Relaxed structures: P63/mmc MoTe2(0001) on Fm-3m Na2S(111)

7 cells of MoTe2(0001) on 4 of Na2S(111), with [1-540] along [10-1]; the film is strained by −2.4% and −2.4% in the plane and +2.0% along its normal. The learned potential PET-MAD placed the film on the substrate, for up to three pairs of terminations. DFT then relaxed up to 6 Å on each side of the interface, with the rest of the substrate held and the rest of the film rigid, and the same atoms of each slab alone.

The interface (28 Mo, 40 Na, 20 S and 56 Te atoms), relaxed in r2SCAN+rVV10:
144
Lattice="9.1583 0 0 -4.5791 7.9313 0 0 0 60.48" pbc="T T F"
Na 2.295 1.322 7.774
Na 6.874 1.322 7.774
Na 0.005 5.288 7.774
Na 4.584 5.288 7.774
S 0.008 2.645 8.627
S 4.587 2.645 8.627
S -2.282 6.611 8.627
S 2.297 6.611 8.627
Na 0.011 0.006 9.604
Na 4.59 0.006 9.604
Na -2.278 3.972 9.604
Na 2.301 3.972 9.604
Na -0.006 2.64 11.457
Na 4.573 2.64 11.457
Na -2.296 6.606 11.457
Na 2.284 6.606 11.457
S 0 0 12.388
S 4.579 0 12.388
S -2.29 3.966 12.388
S 2.29 3.966 12.388
Na 2.29 1.322 13.323
Na 6.869 1.322 13.323
Na 0 5.287 13.323
Na 4.579 5.287 13.323
Na 0 0 15.192
Na 4.579 0 15.192
Na -2.29 3.966 15.192
Na 2.29 3.966 15.192
S 2.29 1.322 16.127
S 6.869 1.322 16.127
S 0 5.287 16.127
S 4.579 5.287 16.127
Na 0 2.644 17.062
Na 4.579 2.644 17.062
Na -2.29 6.609 17.062
Na 2.29 6.609 17.062
Na 2.29 1.322 18.931
Na 6.869 1.322 18.931
Na 0 5.287 18.931
Na 4.579 5.287 18.931
S -0.002 2.643 19.866
S 4.58 2.646 19.867
S -2.288 6.608 19.864
S 2.288 6.609 19.861
Na 4.58 0.004 20.786
Na -2.289 3.965 20.791
Na 2.288 3.965 20.79
Na 4.579 7.929 20.785
Na -0.012 2.652 22.648
Na -2.287 6.596 22.643
Na 2.286 6.607 22.639
Na 4.588 2.654 22.65
S 4.579 0.007 23.599
S -2.285 3.968 23.628
S 2.284 3.971 23.607
S 4.576 7.921 23.593
Na 2.281 1.32 24.359
Na 6.87 1.317 24.462
Na 0.001 5.3 24.468
Na 4.583 5.288 24.457
Te 8.47 0.433 27.484
Te 2.591 1.568 27.499
Te 5.857 2.695 27.48
Te -0.027 3.826 27.484
Te 3.24 4.973 27.488
Te -2.644 6.104 27.472
Te 0.636 7.231 27.482
Mo 1.271 0.054 29.307
Mo 4.555 1.183 29.31
Mo -1.339 2.322 29.311
Mo 1.934 3.462 29.307
Mo 5.207 4.589 29.305
Mo -0.683 5.725 29.305
Mo 2.589 6.858 29.319
Te 8.476 0.436 31.142
Te 2.588 1.566 31.13
Te 5.858 2.7 31.134
Te -0.028 3.835 31.131
Te 3.248 4.964 31.136
Te -2.644 6.098 31.131
Te 0.625 7.229 31.14
Te 1.285 0.064 34.66
Te 4.556 1.197 34.66
Te -1.331 2.33 34.66
Te 1.94 3.463 34.66
Te 5.21 4.596 34.66
Te -0.677 5.729 34.66
Te 2.594 6.862 34.66
Mo 8.48 0.442 36.486
Mo 2.592 1.575 36.486
Mo 5.863 2.708 36.486
Mo -0.024 3.841 36.486
Mo 3.246 4.974 36.486
Mo -2.641 6.107 36.486
Mo 0.63 7.24 36.486
Te 1.286 0.064 38.313
Te 4.556 1.197 38.313
Te -1.331 2.33 38.313
Te 1.94 3.463 38.313
Te 5.21 4.596 38.313
Te -0.677 5.729 38.313
Te 2.594 6.862 38.313
Te 8.483 0.444 41.924
Te 2.596 1.577 41.924
Te 5.867 2.71 41.924
Te -0.021 3.843 41.924
Te 3.25 4.976 41.924
Te -2.637 6.109 41.924
Te 0.633 7.242 41.924
Mo 1.289 0.067 43.751
Mo 4.56 1.2 43.751
Mo -1.328 2.333 43.751
Mo 1.943 3.466 43.751
Mo 5.214 4.599 43.751
Mo -0.673 5.732 43.751
Mo 2.597 6.865 43.751
Te 8.484 0.443 45.578
Te 2.597 1.576 45.578
Te 5.868 2.709 45.578
Te -0.02 3.842 45.578
Te 3.251 4.975 45.578
Te -2.636 6.108 45.578
Te 0.634 7.241 45.578
Te 1.289 0.058 49.096
Te 4.56 1.191 49.096
Te -1.327 2.324 49.096
Te 1.944 3.457 49.096
Te 5.214 4.59 49.096
Te -0.673 5.723 49.096
Te 2.598 6.856 49.096
Mo 8.483 0.436 50.921
Mo 2.596 1.569 50.921
Mo 5.867 2.702 50.921
Mo -0.021 3.835 50.921
Mo 3.25 4.968 50.921
Mo -2.638 6.101 50.921
Mo 0.633 7.234 50.921
Te 1.291 0.058 52.74
Te 4.562 1.191 52.74
Te -1.326 2.324 52.74
Te 1.945 3.457 52.74
Te 5.216 4.59 52.74
Te -0.672 5.723 52.74
Te 2.599 6.856 52.74

The strained slab of P63/mmc MoTe2(0001) alone (28 Mo and 56 Te atoms), relaxed in r2SCAN+rVV10:
84
Lattice="9.1583 0 0 -4.5791 7.9313 0 0 0 38.4" pbc="T T F"
Te 8.474 0.43 6.579
Te 2.587 1.564 6.579
Te 5.858 2.697 6.579
Te -0.031 3.83 6.579
Te 3.241 4.963 6.579
Te -2.647 6.095 6.579
Te 0.624 7.229 6.579
Mo 1.278 0.054 8.4
Mo 4.549 1.187 8.4
Mo -1.339 2.32 8.4
Mo 1.932 3.454 8.399
Mo 5.203 4.586 8.4
Mo -0.685 5.719 8.4
Mo 2.587 6.853 8.4
Te 8.473 0.431 10.225
Te 2.585 1.564 10.225
Te 5.857 2.697 10.225
Te -0.032 3.83 10.225
Te 3.24 4.963 10.225
Te -2.648 6.096 10.225
Te 0.623 7.229 10.225
Te 1.275 0.05 13.741
Te 4.545 1.183 13.741
Te 7.816 2.316 13.741
Te 1.929 3.449 13.741
Te 5.199 4.582 13.741
Te -0.688 5.715 13.741
Te 2.583 6.848 13.741
Mo 8.469 0.428 15.567
Mo 2.582 1.561 15.567
Mo 5.852 2.694 15.567
Mo -0.035 3.827 15.567
Mo 3.236 4.96 15.567
Mo -2.652 6.093 15.567
Mo 0.619 7.226 15.567
Te 1.275 0.05 17.394
Te 4.546 1.183 17.394
Te 7.816 2.316 17.394
Te 1.929 3.449 17.394
Te 5.2 4.582 17.394
Te -0.688 5.715 17.394
Te 2.583 6.848 17.394
Te 8.473 0.43 21.006
Te 2.585 1.563 21.006
Te 5.856 2.696 21.006
Te -0.032 3.829 21.006
Te 3.239 4.962 21.006
Te -2.648 6.095 21.006
Te 0.623 7.228 21.006
Mo 1.278 0.053 22.832
Mo 4.549 1.186 22.832
Mo -1.338 2.319 22.832
Mo 1.932 3.452 22.832
Mo 5.203 4.585 22.832
Mo -0.684 5.718 22.832
Mo 2.587 6.851 22.832
Te 8.474 0.429 24.66
Te 2.586 1.562 24.66
Te 5.857 2.695 24.66
Te -0.031 3.828 24.66
Te 3.24 4.961 24.66
Te -2.647 6.094 24.66
Te 0.624 7.227 24.66
Te 1.279 0.044 28.177
Te 4.549 1.177 28.177
Te 7.82 2.31 28.177
Te 1.933 3.443 28.177
Te 5.204 4.576 28.177
Te -0.684 5.709 28.177
Te 2.587 6.842 28.177
Mo 8.472 0.422 30.002
Mo 2.585 1.555 30.002
Mo 5.856 2.688 30.002
Mo -0.032 3.821 30.002
Mo 3.239 4.954 30.002
Mo -2.648 6.087 30.002
Mo 0.623 7.22 30.002
Te 1.28 0.044 31.821
Te 4.551 1.177 31.821
Te 7.822 2.31 31.821
Te 1.934 3.443 31.821
Te 5.205 4.576 31.821
Te -0.682 5.709 31.821
Te 2.588 6.842 31.821
